Relaxed surfaces of MgSiAl2As4 (Pmn21)

Miller indices refer to the conventional cell with roughly a = 8.0 Å, b = 7.0 Å, c = 6.6 Å. A slab's termination, or an adsorbate's site, needn't be the most stable one. Unless it was free, the lattice is the bulk crystal's, which may come from another functional.

A (010) slab (8 Al, 16 As, 4 Mg and 4 Si atoms), relaxed in r2SCAN:
32
Lattice="6.6012 0 0 0 8.1398 0 0 0 26.0587" pbc="T T F"
As 6.15 4.07 6.862
As 5.644 0 7.424
Mg 3.725 4.07 7.567
Si 3.493 0 8.027
Al 6.475 2.185 8.345
Al 6.475 5.955 8.345
As 2.394 1.966 8.425
As 2.394 6.174 8.425
As 5.719 2.159 10.71
As 5.719 5.981 10.71
Al 3.254 2.038 10.77
Al 3.254 6.102 10.77
As 2.288 4.07 11.74
Si 6.519 4.07 11.805
Mg 6.525 0 11.898
As 2.533 0 11.986
As 5.833 4.07 14.072
Mg 3.224 4.07 14.161
Si 3.218 0 14.254
As 5.589 0 14.319
As 2.418 1.911 15.349
Al 6.555 2.032 15.289
Al 6.555 6.108 15.289
As 2.418 6.229 15.349
As 5.695 2.104 17.634
As 5.695 6.036 17.634
Al 3.174 1.885 17.714
Al 3.174 6.255 17.714
Si 0.193 4.07 18.032
Mg 0.425 0 18.492
As 2.344 4.07 18.635
As 2.85 0 19.197

A (010) slab (8 Al, 16 As, 4 Mg and 4 Si atoms), relaxed in r2SCAN:
32
Lattice="6.6012 0 0 0 8.1398 0 0 0 25.829" pbc="T T F"
As 5.861 2.166 6.978
As 5.861 5.974 6.978
Al 3.637 2.08 7.729
Al 3.637 6.06 7.729
As 2.293 4.07 8.003
Si 6.481 4.07 8.183
Mg 6.458 0 8.31
As 2.52 0 8.447
Mg 3.225 4.07 10.529
As 5.855 4.07 10.49
Si 3.248 0 10.727
As 5.609 0 10.799
As 2.407 1.921 11.761
Al 6.534 2.059 11.752
Al 6.534 6.081 11.752
As 2.407 6.219 11.761
Al 3.234 2.011 14.077
As 5.707 2.149 14.068
As 5.707 5.991 14.068
Al 3.234 6.129 14.077
As 2.308 4.07 15.03
Si 6.549 4.07 15.102
As 2.554 0 15.339
Mg 6.525 0 15.3
As 5.82 4.07 17.382
Mg 3.157 4.07 17.519
Si 3.18 0 17.646
As 5.594 0 17.826
Al 0.336 1.99 18.1
Al 0.336 6.15 18.1
As 2.56 1.904 18.851
As 2.56 6.236 18.851

A (100) slab (8 Al, 16 As, 4 Mg and 4 Si atoms), relaxed in r2SCAN with the first 16 atoms held:
32
Lattice="6.6012 0 0 0 6.9002 0 0 0 28.6887" pbc="T T F"
Si 3.298 1.227 11.23
As 5.661 1.335 11.23
Mg 6.584 5.808 11.23
As 2.594 5.869 11.23
As 2.469 2.304 13.141
Al 3.302 4.61 13.244
Al 0.002 2.29 13.286
As 5.77 4.596 13.389
As 5.895 1.031 15.3
Mg 3.283 1.092 15.3
As 2.36 5.565 15.3
Si 6.598 5.673 15.3
As 5.77 4.596 17.211
Al 0.002 2.29 17.314
Al 3.302 4.61 17.356
As 2.469 2.304 17.459
As 6.062 1.151 6.995
As 2.371 5.454 7.044
Mg 3.544 0.801 7.485
Si 0.286 6.051 7.682
As 5.739 4.565 9.014
Al 0.014 2.254 9.133
Al 3.249 4.646 9.176
As 2.488 2.311 9.313
Si 3.281 1.261 19.408
As 5.667 1.29 19.36
As 2.588 5.874 19.379
Mg 6.546 5.745 19.504
Al 0.16 2.789 20.925
Al 3.696 4.325 20.934
As 2.5 2.241 21.407
As 5.841 4.75 21.836

A (110) slab (8 Al, 16 As, 4 Mg and 4 Si atoms), relaxed in r2SCAN:
32
Lattice="6.6012 0 0 0 10.671 0 0 0 23.8818" pbc="T T F"
As 2.692 10.12 7.026
As 5.753 7.362 7.491
Mg 0.213 9.694 7.565
Al 3.525 8.082 7.992
As 2.499 2.99 8.313
Si 3.174 0.796 8.881
As 5.585 0.824 8.981
Al 0.213 2.889 9.019
As 2.296 6.648 9.507
Si 6.529 6.831 9.613
As 5.698 4.678 10.144
Al 3.227 4.456 10.152
As 2.406 0.024 10.982
Al 6.528 10.573 11.087
Mg 3.197 8.22 11.402
As 5.831 8.221 11.426
As 2.531 3.807 12.456
Mg 6.498 3.808 12.479
Al 3.228 1.455 12.795
As 5.707 1.333 12.9
As 2.397 7.35 13.738
Al 6.527 7.572 13.73
Si 3.228 5.197 14.269
As 5.597 5.381 14.375
As 2.285 0.533 14.9
Al 3.513 9.139 14.862
Si 6.475 0.562 15.001
As 5.8 9.038 15.569
Al 0.225 3.946 15.89
Mg 3.513 2.334 16.317
As 2.453 4.666 16.39
As 5.993 1.908 16.855

A (210) slab (12 Al, 24 As, 6 Mg and 6 Si atoms), relaxed in r2SCAN:
48
Lattice="6.6012 0 0 0 16.0221 0 0 0 22.7089" pbc="T T F"
As 2.507 15.309 6.8
As 2.384 10.973 7.037
As 2.745 3.24 7.139
As 2.539 7.044 7.209
Mg 0.255 3.086 7.664
Si 0.323 11.089 7.836
Al 0.429 15.104 7.806
Al 0.258 7.158 7.895
As 5.651 9.213 8.231
Mg 3.14 13.214 8.203
Al 3.128 1.102 8.31
Si 3.185 5.118 8.448
Al 3.135 9.1 8.435
As 5.813 13.039 8.4
As 5.599 5.204 8.5
As 5.661 0.962 8.577
As 2.287 0.927 10.66
As 2.411 5.175 10.685
Si 6.526 0.981 10.774
Al 6.545 5.036 10.785
Mg 6.474 9.144 10.823
As 2.506 9.196 10.829
As 2.406 13.037 10.774
Al 6.528 13.11 10.827
Mg 3.174 3.003 11.886
As 5.806 2.95 11.88
Al 3.244 7.111 11.924
Si 3.225 11.165 11.935
Al 3.228 15.059 11.882
As 5.707 15.131 11.935
As 5.711 6.972 12.024
As 5.588 11.22 12.049
As 2.36 11.185 14.132
As 2.299 6.942 14.208
Al 6.436 3.046 14.273
Si 6.486 7.029 14.261
As 2.512 15.129 14.309
Al 6.429 11.044 14.399
As 2.351 2.933 14.478
Mg 6.441 14.954 14.506
Al 3.559 4.988 14.814
Si 3.624 1.058 14.873
Al 3.73 13.065 14.903
Mg 3.556 9.06 15.045
As 5.839 5.102 15.499
As 6.046 8.907 15.57
As 5.684 1.174 15.672
As 5.808 12.86 15.909

A (230) slab (24 Al, 48 As, 12 Mg and 12 Si atoms), relaxed in r2SCAN:
96
Lattice="6.6012 0 0 0 28.0492 0 0 0 26.3721" pbc="T T F"
As 5.781 3.924 7.05
As 2.714 6.72 7.125
As 2.464 27.506 7.109
As 5.583 25.149 7.286
Mg 0.234 6.21 7.581
Al 3.562 4.551 7.704
Al 0.142 27.201 7.786
Si 3.416 25.579 7.884
As 6.096 21.426 8.813
As 2.322 2.882 8.967
Si 6.548 3.015 9.038
As 2.51 9.973 9.049
As 5.76 14.433 9.072
As 2.663 17.203 9.131
As 2.36 24.01 9.144
Al 3.25 0.632 9.183
As 5.714 0.79 9.175
Si 3.191 7.713 9.198
Al 6.43 23.765 9.216
As 5.603 7.721 9.295
Mg 3.657 21.703 9.423
Mg 0.162 16.741 9.59
Al 0.222 9.751 9.728
Al 3.525 15.026 9.686
As 2.301 13.332 10.917
Al 6.536 20.558 11.035
As 5.844 4.049 11.058
As 2.422 6.561 11.11
Al 3.232 11.054 11.145
Si 6.533 13.508 11.054
Mg 3.218 4.072 11.158
Al 6.549 6.43 11.197
As 5.704 11.289 11.173
Si 3.24 18.13 11.198
As 2.415 20.341 11.245
As 5.714 25.031 11.234
Al 3.247 25.145 11.212
As 5.614 18.271 11.338
As 2.534 27.525 11.266
Mg 6.518 27.508 11.302
As 2.281 23.812 13.019
Mg 3.211 14.517 13.074
As 5.844 14.547 13.092
As 2.421 17.027 13.126
As 5.72 21.698 13.1
Si 6.514 23.893 13.128
Si 3.214 0.613 13.244
Al 6.555 2.961 13.167
As 5.721 7.479 13.246
Al 3.241 7.572 13.187
Al 6.542 16.934 13.185
Al 3.254 21.545 13.205
As 2.419 2.808 13.272
As 2.543 9.959 13.28
Mg 6.511 9.989 13.298
As 5.581 0.694 13.354
As 2.314 6.235 15.034
As 5.715 4.165 15.127
Mg 3.217 25.047 15.07
As 5.834 25.03 15.106
As 2.413 27.524 15.138
Si 6.54 6.376 15.174
As 2.403 13.217 15.199
Al 6.533 13.452 15.227
Al 3.248 18.076 15.175
Mg 6.519 20.434 15.214
Al 6.548 27.41 15.16
Al 3.236 3.948 15.337
Si 3.232 10.998 15.318
As 5.723 17.945 15.262
As 2.543 20.457 15.314
As 5.601 11.174 15.455
Al 3.523 14.755 16.644
Al 0.224 9.48 16.686
Mg 3.463 7.765 16.782
Mg 0.357 2.803 16.949
As 2.302 16.785 17.077
As 5.661 0.496 17.228
Al 3.129 0.741 17.156
As 5.964 7.303 17.241
Si 6.492 16.793 17.174
As 2.414 23.716 17.197
Al 6.551 23.874 17.189
As 2.459 10.073 17.3
As 5.811 14.533 17.324
Si 3.248 21.491 17.334
As 5.622 21.624 17.405
As 2.795 3.08 17.56
Si 0.115 26.976 18.488
Al 3.443 25.354 18.586
Al 0.261 19.955 18.668
Mg 3.535 18.296 18.791
As 2.282 27.407 19.086
As 6.015 17.786 19.247
As 2.48 20.582 19.322
As 5.765 25.049 19.263

A (120) slab (16 Al, 32 As, 8 Mg and 8 Si atoms), relaxed in r2SCAN:
64
Lattice="6.6012 0 0 0 17.6816 0 0 0 26.3553" pbc="T T F"
As 5.586 15.372 7.193
As 2.466 0.048 7.275
As 5.778 4.499 7.727
Si 3.418 15.731 7.835
Al 0.144 17.356 7.919
As 2.681 7.25 8.109
As 6.104 11.497 8.283
Al 3.553 5.037 8.429
Mg 0.18 6.742 8.516
Mg 3.667 11.711 8.923
As 2.364 14.028 8.91
Al 6.435 13.776 8.951
Al 3.251 0.98 9.471
As 5.715 1.142 9.486
As 2.319 3.24 9.512
Si 6.545 3.372 9.602
Si 3.254 7.949 10.271
As 5.629 8.068 10.418
Al 6.544 10.379 10.39
As 2.425 10.138 10.566
As 5.718 14.793 11.103
Al 3.251 14.909 11.097
As 2.538 17.27 11.409
Mg 6.52 17.251 11.442
As 5.853 4.184 11.726
Mg 3.228 4.167 11.822
Al 6.559 6.547 12.117
As 2.432 6.643 12.06
As 5.725 11.264 12.576
Al 3.258 11.091 12.667
As 2.286 13.369 12.736
Si 6.519 13.441 12.852
Si 3.219 0.493 13.503
As 5.587 0.566 13.619
Al 6.558 2.843 13.689
As 2.424 2.671 13.779
Al 3.259 7.388 14.238
As 5.733 7.292 14.296
Mg 6.528 9.767 14.533
As 2.552 9.751 14.629
As 5.838 14.346 14.946
Mg 3.22 14.365 14.914
Al 6.552 16.707 15.259
As 2.417 16.823 15.252
As 5.726 3.797 15.789
As 2.329 5.867 15.937
Al 3.244 3.556 15.965
Si 6.555 5.985 16.084
Si 3.244 10.562 16.754
As 5.62 10.695 16.843
As 2.414 12.792 16.869
Al 6.552 12.954 16.884
Al 3.134 0.158 17.404
Mg 0.367 2.223 17.432
As 5.665 17.588 17.445
Mg 3.48 7.193 17.839
Al 0.252 8.898 17.926
As 2.803 2.437 18.072
As 5.982 6.685 18.247
Al 3.445 14.26 18.436
Si 0.118 15.885 18.52
As 2.478 9.435 18.628
As 5.767 13.886 19.08
As 2.285 16.244 19.162
